Relaxed surfaces of La6PaO12 (R-3)

Miller indices refer to the conventional cell with roughly a = 10.5 Å, c = 10.0 Å. A slab's termination, or an adsorbate's site, needn't be the most stable one. Unless it was free, the lattice is the bulk crystal's, which may come from another functional.

A (21-31) slab (24 La, 48 O and 4 Pa atoms, net moment 4 μB), relaxed in r2SCAN:
76
Lattice="6.9339 0 0 -3.2518 14.1337 0 0 0 27.6303" pbc="T T F"
O 0.045 0.149 7.936
O 3.552 1.964 7.971
O 0.159 12.018 8.194
O 0.049 3.966 8.295
O -0.155 8.476 8.536
O 4.016 10.096 8.505
La 1.232 14.077 8.687
La 1.536 10.254 8.874
Pa 4.784 8.174 9.022
La -2.037 12.333 9.021
La 1.281 2.152 9.12
La 4.843 3.792 9.112
La 0.987 5.968 9.057
O 2.711 7.776 9.376
O 5.466 6.183 9.451
O 2.57 4.192 9.617
O 2.504 12.497 9.753
O 2.438 0.121 9.885
O 5.673 1.695 10.051
O 4.912 8.434 11.129
O 1.285 10.114 11.098
O 1.077 6.008 11.321
O -2.041 11.964 11.33
O 1.018 2.397 11.581
O 5.082 4.05 11.568
La 2.367 8.089 11.954
La 2.616 4.21 12.107
Pa 5.874 2.065 12.203
La -1.102 6.382 12.247
La 2.61 11.963 12.201
La -1.093 14.095 12.261
La -0.846 10.241 12.434
O 3.773 1.793 12.748
O 6.642 0.112 12.773
O 0.404 12.289 12.95
O 3.545 6.328 13.013
O 0.283 8.226 13.18
O 3.45 9.866 13.297
O 6.082 2.423 14.333
O 2.315 4.063 14.45
O -0.947 5.961 14.617
O 2.195 0 14.681
O -1.175 10.496 14.882
O 2.89 12.177 14.857
La 3.444 2.048 15.197
La -0.012 0.326 15.429
La 3.701 5.907 15.383
Pa 3.658 10.224 15.427
La 0.44 12.328 15.369
La -0.018 8.079 15.524
La 0.231 4.2 15.677
O 1.58 9.892 16.049
O 4.451 8.239 16.062
O 4.64 0.325 16.301
O 1.521 6.281 16.309
O 1.313 2.175 16.532
O 4.62 3.855 16.501
O 3.859 10.594 17.58
O 0.161 12.168 17.746
O -3.158 13.926 17.878
O 0.029 8.097 18.013
O 4.066 6.106 18.179
O -0.113 4.513 18.254
La 4.689 8.497 18.519
La 1.317 10.137 18.51
Pa 4.749 4.115 18.609
La 1.612 6.321 18.573
La 1.383 14.089 18.609
La 1.063 2.035 18.756
La -1.885 12.346 18.943
O 5.516 2.193 19.126
O 2.754 3.813 19.094
O 2.55 8.323 19.335
O 2.44 0.271 19.436
O -0.954 10.325 19.66
O 2.553 12.14 19.694

A (0001) slab (24 La, 48 O and 4 Pa atoms, net moment 3.9 μB), relaxed in r2SCAN:
76
Lattice="10.5447 0 0 5.2724 9.132 0 0 0 27.7123" pbc="T T F"
O 8.603 0.445 7.974
O 1.356 1.459 7.974
O 5.858 7.228 7.974
O 9.222 4.426 8.368
O 12.645 5.773 8.368
O 9.767 8.064 8.368
Pa 0 0 8.804
La 11.394 3.718 8.785
La 8.067 6.537 8.785
La 12.173 8.009 8.785
La 3.61 1.066 9.125
La 7.816 2.593 9.125
La 4.391 5.472 9.125
O 6.051 1.02 9.462
O 3.13 3.381 9.462
O 6.635 4.731 9.462
O 9.964 1.814 9.953
O 14.536 7.722 9.953
O 7.134 8.728 9.953
O 11.21 4.259 11.127
O 8.628 6.427 11.127
O 11.796 7.578 11.127
O 3.886 1.315 11.454
O 7.463 2.707 11.454
O 4.469 5.109 11.454
La 6.13 0.718 12.049
La 2.829 3.465 12.049
La 6.858 4.95 12.049
Pa 10.545 6.088 12.171
La 9.704 2.318 12.385
La 14.23 7.245 12.385
La 7.7 8.701 12.385
O 8.354 0.339 12.877
O 1.389 1.728 12.877
O 6.074 7.065 12.877
O 9.299 4.661 13.256
O 12.404 5.723 13.256
O 9.931 7.88 13.256
O 5.886 1.252 14.456
O 3.413 3.409 14.456
O 6.518 4.471 14.456
O 9.743 2.067 14.836
O 14.428 7.404 14.836
O 7.463 8.793 14.836
La 8.117 0.431 15.328
La 1.587 1.887 15.328
La 6.113 6.814 15.328
Pa 5.272 3.044 15.541
La 8.959 4.182 15.663
La 12.988 5.667 15.663
La 9.687 8.414 15.663
O 11.348 4.023 16.258
O 8.354 6.425 16.258
O 11.931 7.817 16.258
O 4.021 1.554 16.586
O 7.189 2.705 16.586
O 4.607 4.873 16.586
O 8.683 0.404 17.759
O 1.281 1.41 17.759
O 5.853 7.318 17.759
O 9.182 4.401 18.25
O 12.687 5.751 18.25
O 9.766 8.112 18.25
La 11.426 3.66 18.588
La 8.001 6.539 18.588
La 12.207 8.066 18.588
Pa 0 0 18.908
La 3.644 1.123 18.927
La 7.75 2.595 18.927
La 4.423 5.414 18.927
O 6.05 1.068 19.344
O 3.172 3.359 19.344
O 6.595 4.706 19.344
O 9.96 1.904 19.738
O 14.461 7.673 19.738
O 7.214 8.687 19.738

A (01-12) slab (18 La, 36 O and 3 Pa atoms, net moment 2.9 μB), relaxed in r2SCAN:
57
Lattice="6.9339 0 0 0 10.5447 0 0 0 29.7516" pbc="T T F"
O 0.96 1.115 7.86
La 0.85 9.723 8.789
O 5.458 9.2 9.04
O 4.696 1.963 9.543
La 6.928 2.663 9.463
O 0.986 7.653 9.457
La 5.729 6.904 10.235
O 5.944 4.489 10.495
O 2.551 9.922 10.465
Pa 4.657 10.522 10.505
O 6.81 0.56 10.601
O 3.553 5.981 10.646
La 3.734 3.643 11.023
O 1.433 3.059 11.282
La 2.342 7.689 11.617
O 4.844 8.668 11.674
O 3.947 1.238 12.139
O 0.157 6.648 12.134
La 1.523 0.831 12.473
La 6.926 4.399 12.884
O 4.506 3.998 13.226
O 1.248 9.132 13.197
O 0.043 2.195 13.808
O 3.481 7.133 13.805
La 6.04 8.088 13.812
La 4.762 1.585 14.481
O 2.471 0.794 14.745
O 1.601 4.643 14.732
Pa 3.682 5.272 14.876
O 5.763 5.902 15.019
O 4.894 9.75 15.006
La 2.603 8.96 15.271
La 1.324 2.457 15.939
O 3.883 3.412 15.947
O 0.387 8.35 15.944
O 2.858 6.546 16.525
O 6.117 1.413 16.555
La 0.439 6.145 16.868
La 5.841 9.713 17.279
O 0.273 3.896 17.618
O 3.418 9.307 17.613
O 2.52 1.877 18.078
La 5.022 2.856 18.134
O 5.931 7.486 18.47
La 3.63 6.901 18.728
O 3.811 4.564 19.105
Pa 2.708 0.022 19.247
O 0.554 9.985 19.151
O 4.813 0.623 19.287
O 1.42 6.055 19.257
La 1.636 3.641 19.517
O 2.668 8.582 20.209
O 6.379 2.891 20.294
La 0.436 7.882 20.289
O 1.906 1.345 20.712
La 6.514 0.822 20.962
O 6.404 9.43 21.891

A (10-10) slab (24 La, 48 O and 4 Pa atoms, net moment 3.8 μB), relaxed in r2SCAN:
76
Lattice="9.9571 0 0 0 10.5447 0 0 0 27.6686" pbc="T T F"
O 0.755 4.015 7.888
La 9.639 1.797 8.148
O 8.968 9.912 8.056
O 7.442 1.413 8.188
O 4.182 9.91 8.34
La 6.52 9.795 8.684
O 1.153 7.088 8.964
O 5.864 7.606 8.983
La 3.525 7.794 8.979
Pa 0.072 5.273 9.302
O 4.145 3.019 9.67
O 8.827 3.491 9.681
La 3.21 0.884 9.949
La 6.489 2.766 9.899
O 0.696 0.914 9.956
La 0.126 8.963 10.304
O 5.569 0.6 10.574
O 8.926 6.545 10.599
O 2.591 9.214 10.61
O 7.703 9.327 10.858
O 3.995 6.677 10.991
O 1.068 4.628 11.076
La 6.459 6.883 11.149
O 5.957 4.504 11.336
La 3.502 4.402 11.573
O 7.683 1.901 11.95
La 0.183 2.437 11.917
O 2.613 2.146 11.974
Pa 6.662 10.52 12.379
O 0.573 8.434 12.537
La 3.129 8.122 12.735
O 5.575 8.67 12.679
La 9.789 6.159 13.027
O 7.357 6.108 13.282
La 6.825 3.73 13.484
O 2.238 5.942 13.51
O 9.312 3.909 13.627
O 5.588 1.232 13.79
O 4.369 4.041 13.879
O 0.645 1.364 14.041
La 3.132 1.542 14.184
O 7.719 9.875 14.159
O 2.6 9.709 14.387
La 0.168 9.658 14.642
La 6.828 7.695 14.933
O 4.382 7.147 14.989
O 9.384 7.383 15.131
Pa 3.295 5.297 15.29
O 7.344 3.127 15.695
O 2.274 3.371 15.719
La 9.774 2.835 15.751
La 6.456 0.87 16.096
O 4 0.768 16.333
La 3.498 8.934 16.52
O 8.889 0.645 16.592
O 5.963 9.14 16.678
O 2.254 6.49 16.81
O 4.388 4.672 17.095
O 7.366 6.603 17.059
O 1.031 9.272 17.069
La 9.831 6.854 17.364
La 6.747 4.388 17.72
O 9.261 4.358 17.712
La 3.468 2.506 17.77
O 1.13 1.781 17.987
O 5.813 2.254 17.999
Pa 9.885 -0.001 18.366
La 6.433 8.023 18.689
O 4.093 8.211 18.686
O 8.805 8.729 18.705
La 3.438 6.022 18.984
O 5.775 5.907 19.328
La 0.318 3.475 19.52
O 2.515 3.859 19.48
O 0.989 5.905 19.613
O 9.202 1.258 19.781

A (2-1-13) slab (24 La, 48 O and 4 Pa atoms, net moment 4 μB), relaxed in r2SCAN:
76
Lattice="6.9339 0 0 -1.0839 16.41 0 0 0 29.9757" pbc="T T F"
O -0.161 8.96 7.947
La 5.797 10.893 9.078
La -0.235 7.331 9.337
O 3.551 10.138 9.33
O 4.375 6.853 9.726
O 4.739 12.75 9.823
La 2.665 12.05 10.437
O -0.093 5.511 10.521
O 5.704 9.144 10.729
O 0.34 11.776 10.683
Pa 3.566 8.514 10.791
O -0.911 15.756 10.779
O 1.462 7.955 10.911
La 4.634 4.99 11.458
La 5.891 0.745 11.903
La 5.79 13.468 11.852
O 2.835 10.231 12.015
O 3.627 0.016 12.148
O 2.51 4.186 12.117
O 4.908 2.69 12.349
O 3.761 7.062 12.401
O 3.357 13.177 12.362
La 0.392 9.891 12.483
La 1.256 6.09 12.594
La 2.633 2.071 13.067
O 5.866 11.615 13.335
O 6.005 5.232 13.366
O 0.362 1.617 13.623
O 0.478 14.213 13.644
Pa 2.553 14.832 13.61
O 4.659 15.446 13.591
O 0.151 7.939 13.753
La 3.671 11.173 14.222
La 4.984 7.082 14.621
La 5.852 3.32 14.723
O 1.371 10.477 14.657
O 2.415 6.15 14.847
O 2.822 0.092 14.874
O 3.458 2.977 15.102
O 2.782 13.328 15.128
O 3.825 9.001 15.319
La -0.655 16.159 15.252
La 0.213 12.396 15.355
La 1.525 8.306 15.753
O 5.045 11.54 16.222
O 4.718 5.265 16.331
O 5.919 1.451 16.352
O 0.537 4.032 16.385
Pa 2.644 4.646 16.365
O 6.265 7.863 16.64
O -0.809 14.247 16.61
La 3.647 0.998 16.909
La 3.941 13.388 17.381
La 4.804 9.587 17.492
O 1.372 0.379 17.627
O 1.839 6.302 17.614
O 1.435 12.417 17.574
O 2.653 3.053 17.828
O 2.687 15.293 17.859
O 2.361 9.248 17.96
La 0.39 2.324 18.073
La 6.34 6.011 18.123
La 0.562 14.489 18.517
O 3.735 11.524 19.064
O 6.108 3.723 19.196
O -0.507 10.334 19.247
Pa 1.631 10.965 19.185
O 4.856 7.702 19.292
La 2.532 7.429 19.538
O 5.29 13.968 19.454
O 0.458 6.729 20.153
O 0.821 12.625 20.25
O 1.645 9.341 20.645
La 5.431 12.148 20.638
La 6.333 8.586 20.897
O 5.358 10.518 22.029

A (10-11) slab (12 La, 24 O and 2 Pa atoms, net moment 2 μB), relaxed in r2SCAN:
38
Lattice="6.9339 0 0 -1.0839 6.8487 0 0 0 28.2621" pbc="T T F"
O 0.094 4.037 7.805
O 5.888 0.87 8.111
La 5.861 5.794 8.252
O 3.592 5.138 8.812
La 3.761 0.468 9.033
O 1.476 0.45 9.386
La -0.02 2.438 9.763
O 4.48 2.287 10.306
O 5.76 4.852 10.476
Pa 3.67 4.291 10.799
O 1.595 3.752 11.068
O 2.86 6.35 11.207
La 0.413 6.248 11.763
O 0.023 1.307 11.858
O 3.863 3.574 12.817
La 4.767 1.228 12.857
La 1.278 2.845 13.397
O 2.464 0.809 13.531
O 0.159 4.988 13.702
O 6.122 2.365 14.56
O 3.817 6.544 14.731
La 5.002 4.507 14.865
O 2.418 3.779 15.446
La 1.514 6.124 15.405
O -0.677 6.045 16.404
La 5.868 1.105 16.499
O 3.42 1.003 17.055
O 4.686 3.601 17.194
Pa 2.61 3.061 17.463
O 0.52 2.501 17.786
O 1.801 5.065 17.956
La -0.634 4.915 18.499
O 5.888 0.054 18.876
La 3.603 0.036 19.229
O 2.688 2.215 19.45
La 0.42 1.559 20.01
O 0.393 6.483 20.151
O 6.186 3.316 20.457
